Relaxed crystal structures

Ni7PtGa16S32 (C2/m), relaxed in r2SCAN+rVV10:
{"group": "C2/m", "cell": {"a": 12.614, "b": 14.417, "c": 12.033, "beta": 88.86}, "sites": [["Pt", "2a", 0, 0, 0], ["Ni", "2b", 0, 0.5, 0], ["Ni", "4g", 0, 0.25, 0], ["Ni", "8j", 0.2577, 0.1244, 0.0047], ["S", "4i", 0.1872, 0, 0.1119], ["S", "4i", 0.6646, 0, 0.0978], ["S", "8j", 0.1666, 0.2486, 0.0987], ["S", "8j", 0.4202, 0.1263, 0.101], ["S", "8j", 0.9125, 0.1225, 0.0936], ["Ga", "4i", 0.1771, 0, 0.2911], ["Ga", "4i", 0.6678, 0, 0.2806], ["Ga", "8j", 0.1684, 0.2499, 0.2811], ["Ga", "8j", 0.4191, 0.1242, 0.2841], ["Ga", "8j", 0.9208, 0.1232, 0.2784], ["S", "4i", 0.1666, 0, 0.6356], ["S", "4i", 0.6589, 0, 0.6218], ["S", "8j", 0.1657, 0.2483, 0.6363], ["S", "8j", 0.4155, 0.1253, 0.6331], ["S", "8j", 0.9165, 0.1252, 0.6327]]}

Ni7PtGa16S32 (C2/m), relaxed in r2SCAN+U+rVV10:
{"group": "C2/m", "cell": {"a": 12.655, "b": 14.46, "c": 12.056, "beta": 88.77}, "sites": [["Pt", "2a", 0, 0, 0], ["Ni", "2b", 0, 0.5, 0], ["Ni", "4g", 0, 0.2494, 0], ["Ni", "8j", 0.2565, 0.1244, 0.0053], ["S", "4i", 0.1864, 0, 0.1143], ["S", "4i", 0.6649, 0, 0.0991], ["S", "8j", 0.1666, 0.249, 0.1005], ["S", "8j", 0.4202, 0.1265, 0.1028], ["S", "8j", 0.9135, 0.1216, 0.0949], ["Ga", "4i", 0.1774, 0, 0.2925], ["Ga", "4i", 0.668, 0, 0.2812], ["Ga", "8j", 0.1687, 0.2498, 0.2821], ["Ga", "8j", 0.4195, 0.1242, 0.285], ["Ga", "8j", 0.9211, 0.1232, 0.2791], ["S", "4i", 0.1665, 0, 0.6357], ["S", "4i", 0.6584, 0, 0.6213], ["S", "8j", 0.1655, 0.2482, 0.6362], ["S", "8j", 0.4153, 0.1253, 0.6329], ["S", "8j", 0.9164, 0.1253, 0.6322]]}

Ni7Ga16CrS32 (C2/m), relaxed in r2SCAN+rVV10:
{"group": "C2/m", "cell": {"a": 12.552, "b": 14.446, "c": 12.038, "beta": 89.73}, "sites": [["Cr", "2a", 0, 0, 0], ["Ni", "2b", 0, 0.5, 0], ["Ni", "4g", 0, 0.2512, 0], ["Ni", "8j", 0.2546, 0.1247, 0.0008], ["S", "4i", 0.1714, 0, 0.1024], ["S", "4i", 0.666, 0, 0.0987], ["S", "8j", 0.1665, 0.2485, 0.0987], ["S", "8j", 0.4179, 0.1251, 0.0999], ["S", "8j", 0.9137, 0.1258, 0.1003], ["Ga", "4i", 0.1697, 0, 0.285], ["Ga", "4i", 0.6671, 0, 0.2814], ["Ga", "8j", 0.1672, 0.2499, 0.2811], ["Ga", "8j", 0.4176, 0.1249, 0.2825], ["Ga", "8j", 0.9178, 0.1245, 0.2832], ["S", "4i", 0.1672, 0, 0.6322], ["S", "4i", 0.6641, 0, 0.6297], ["S", "8j", 0.1667, 0.25, 0.6331], ["S", "8j", 0.4161, 0.1251, 0.6331], ["S", "8j", 0.9163, 0.1251, 0.6318]]}

Ni7AuGa16S32 (C2/m), relaxed in r2SCAN+rVV10:
{"group": "C2/m", "cell": {"a": 12.602, "b": 14.474, "c": 12.045, "beta": 89.5}, "sites": [["Au", "2a", 0, 0, 0], ["Ni", "2b", 0, 0.5, 0], ["Ni", "4g", 0, 0.2532, 0], ["Ni", "8j", 0.2562, 0.1249, 0.0023], ["S", "4i", 0.1858, 0, 0.1088], ["S", "4i", 0.6656, 0, 0.0984], ["S", "8j", 0.1661, 0.2484, 0.0989], ["S", "8j", 0.4195, 0.1254, 0.1004], ["S", "8j", 0.9107, 0.1304, 0.0993], ["Ga", "4i", 0.173, 0, 0.2883], ["Ga", "4i", 0.667, 0, 0.2811], ["Ga", "8j", 0.1676, 0.2497, 0.2814], ["Ga", "8j", 0.4177, 0.1245, 0.2836], ["Ga", "8j", 0.9173, 0.1254, 0.2821], ["S", "4i", 0.1671, 0, 0.6344], ["S", "4i", 0.6614, 0, 0.6256], ["S", "8j", 0.1671, 0.2506, 0.6325], ["S", "8j", 0.4159, 0.1253, 0.6337], ["S", "8j", 0.9169, 0.1251, 0.633]]}

Ni7Ga16SeS32 (C2/m), relaxed in r2SCAN+rVV10:
{"group": "C2/m", "cell": {"a": 12.696, "b": 14.427, "c": 12.044, "beta": 89.31}, "sites": [["Se", "2a", 0, 0, 0], ["Ni", "2b", 0, 0.5, 0], ["Ni", "4g", 0, 0.2452, 0], ["Ni", "8j", 0.2606, 0.1277, 0.0049], ["S", "4i", 0.2127, 0, 0.1164], ["S", "4i", 0.6637, 0, 0.098], ["S", "8j", 0.1658, 0.2472, 0.0993], ["S", "8j", 0.4237, 0.1289, 0.1001], ["S", "8j", 0.906, 0.126, 0.0973], ["Ga", "4i", 0.1746, 0, 0.2907], ["Ga", "4i", 0.665, 0, 0.2807], ["Ga", "8j", 0.1671, 0.2502, 0.2818], ["Ga", "8j", 0.4169, 0.1234, 0.2835], ["Ga", "8j", 0.9175, 0.1241, 0.2814], ["S", "4i", 0.1688, 0, 0.6351], ["S", "4i", 0.6601, 0, 0.6206], ["S", "8j", 0.1676, 0.2496, 0.6347], ["S", "8j", 0.417, 0.1255, 0.6333], ["S", "8j", 0.9183, 0.1251, 0.6337]]}

Ni7Ga16TeS32 (C2/m), relaxed in r2SCAN+rVV10:
{"group": "C2/m", "cell": {"a": 12.751, "b": 14.481, "c": 12.039, "beta": 89.62}, "sites": [["Te", "2a", 0, 0, 0], ["Ni", "2b", 0, 0.5, 0], ["Ni", "4g", 0, 0.2467, 0], ["Ni", "8j", 0.2637, 0.129, 0.0038], ["S", "4i", 0.2183, 0, 0.1149], ["S", "4i", 0.6631, 0, 0.099], ["S", "8j", 0.1651, 0.2459, 0.0995], ["S", "8j", 0.425, 0.1283, 0.1002], ["S", "8j", 0.9003, 0.1326, 0.1012], ["Ga", "4i", 0.1738, 0, 0.2885], ["Ga", "4i", 0.664, 0, 0.2817], ["Ga", "8j", 0.1666, 0.2502, 0.2823], ["Ga", "8j", 0.4163, 0.1235, 0.2838], ["Ga", "8j", 0.9154, 0.1251, 0.2844], ["S", "4i", 0.1696, 0, 0.634], ["S", "4i", 0.6611, 0, 0.6217], ["S", "8j", 0.1687, 0.251, 0.6326], ["S", "8j", 0.4173, 0.1257, 0.6331], ["S", "8j", 0.9186, 0.1246, 0.6351]]}

Ni7PdGa16S32 (C2/m), relaxed in r2SCAN+rVV10:
{"group": "C2/m", "cell": {"a": 12.544, "b": 14.485, "c": 12.035, "beta": 90.01}, "sites": [["Pd", "2a", 0, 0, 0], ["Ni", "2b", 0, 0.5, 0], ["Ni", "4g", 0, 0.253, 0], ["Ni", "8j", 0.2515, 0.1268, -0.0001], ["S", "4i", 0.1734, 0, 0.1005], ["S", "4i", 0.667, 0, 0.0989], ["S", "8j", 0.166, 0.2499, 0.0995], ["S", "8j", 0.4168, 0.1247, 0.0995], ["S", "8j", 0.9141, 0.1299, 0.1006], ["Ga", "4i", 0.1678, 0, 0.2829], ["Ga", "4i", 0.6664, 0, 0.2815], ["Ga", "8j", 0.1669, 0.2498, 0.2823], ["Ga", "8j", 0.4167, 0.1249, 0.2824], ["Ga", "8j", 0.9158, 0.126, 0.283], ["S", "4i", 0.1669, 0, 0.6333], ["S", "4i", 0.6655, 0, 0.6313], ["S", "8j", 0.1672, 0.251, 0.6311], ["S", "8j", 0.4164, 0.1251, 0.6331], ["S", "8j", 0.9169, 0.1249, 0.6331]]}

Ni8PtGa18S36 (C2/m), relaxed in r2SCAN+rVV10:
{"group": "C2/m", "cell": {"a": 18.893, "b": 10.817, "c": 12.035, "beta": 89.01}, "sites": [["Pt", "2a", 0, 0, 0], ["Ni", "4g", 0, 0.3347, 0], ["Ni", "4i", 0.3347, 0, 0], ["Ni", "8j", 0.1703, 0.1643, 0.0047], ["S", "4i", 0.124, 0, 0.1125], ["S", "4i", 0.4449, 0, 0.0991], ["S", "4i", 0.776, 0, 0.0975], ["S", "8j", 0.1105, 0.3317, 0.0998], ["S", "8j", 0.28, 0.1679, 0.0998], ["S", "8j", 0.942, 0.1636, 0.0935], ["Ga", "4i", 0.1188, 0, 0.292], ["Ga", "4i", 0.4462, 0, 0.2818], ["Ga", "4i", 0.7778, 0, 0.2801], ["Ga", "8j", 0.1117, 0.3329, 0.2823], ["Ga", "8j", 0.2792, 0.1656, 0.2828], ["Ga", "8j", 0.9473, 0.1637, 0.2784], ["S", "4i", 0.1115, 0, 0.6359], ["S", "4i", 0.4445, 0, 0.6322], ["S", "4i", 0.7715, 0, 0.6213], ["S", "8j", 0.1093, 0.3306, 0.6363], ["S", "8j", 0.2781, 0.167, 0.6338], ["S", "8j", 0.9444, 0.1661, 0.6321]]}

Ni7PtGa16S32 (Cm), relaxed in r2SCAN+rVV10:
{"group": "Cm", "cell": {"a": 12.501, "b": 14.45, "c": 12.041, "beta": 89.61}, "sites": [["Ga", "2a", 0, 0, 0], ["Ni", "2a", 0.4999, 0, 0.0053], ["Ni", "4b", 0.0002, 0.2531, 0.0042], ["Ni", "4b", 0.2501, 0.1228, -0.0004], ["Ni", "4b", 0.7484, 0.125, 0.0039], ["S", "2a", 0.1658, 0, 0.0956], ["S", "2a", 0.6677, 0, 0.1018], ["S", "4b", 0.1669, 0.2478, 0.1003], ["S", "4b", 0.4151, 0.1235, 0.1045], ["S", "4b", 0.9166, 0.1274, 0.1033], ["S", "2a", 0.8312, 0, 0.9005], ["S", "2a", 0.3341, 0, 0.9032], ["S", "4b", 0.8344, 0.2502, 0.9041], ["S", "4b", 0.5838, 0.1243, 0.9041], ["S", "4b", 0.0852, 0.1291, 0.8972], ["Pt", "2a", 0.1797, 0, 0.2777], ["Ga", "2a", 0.6707, 0, 0.2852], ["Ga", "4b", 0.1685, 0.2472, 0.2849], ["Ga", "4b", 0.4166, 0.1205, 0.2896], ["Ga", "4b", 0.9254, 0.1255, 0.2886], ["Ga", "2a", 0.8364, 0, 0.7166], ["Ga", "2a", 0.3354, 0, 0.7196], ["Ga", "4b", 0.8357, 0.2505, 0.7214], ["Ga", "4b", 0.5857, 0.1254, 0.7216], ["Ga", "4b", 0.0858, 0.1252, 0.714], ["S", "2a", 0.8375, 0, 0.3679], ["S", "2a", 0.3445, 0, 0.3862], ["S", "4b", 0.8354, 0.2503, 0.3677], ["S", "4b", 0.5877, 0.1255, 0.3666], ["S", "4b", 0.0878, 0.1255, 0.3716], ["S", "2a", 0.1704, 0, 0.6317], ["S", "2a", 0.669, 0, 0.636], ["S", "4b", 0.1705, 0.2512, 0.6337], ["S", "4b", 0.4199, 0.1252, 0.636], ["S", "4b", 0.9185, 0.1256, 0.6329]]}
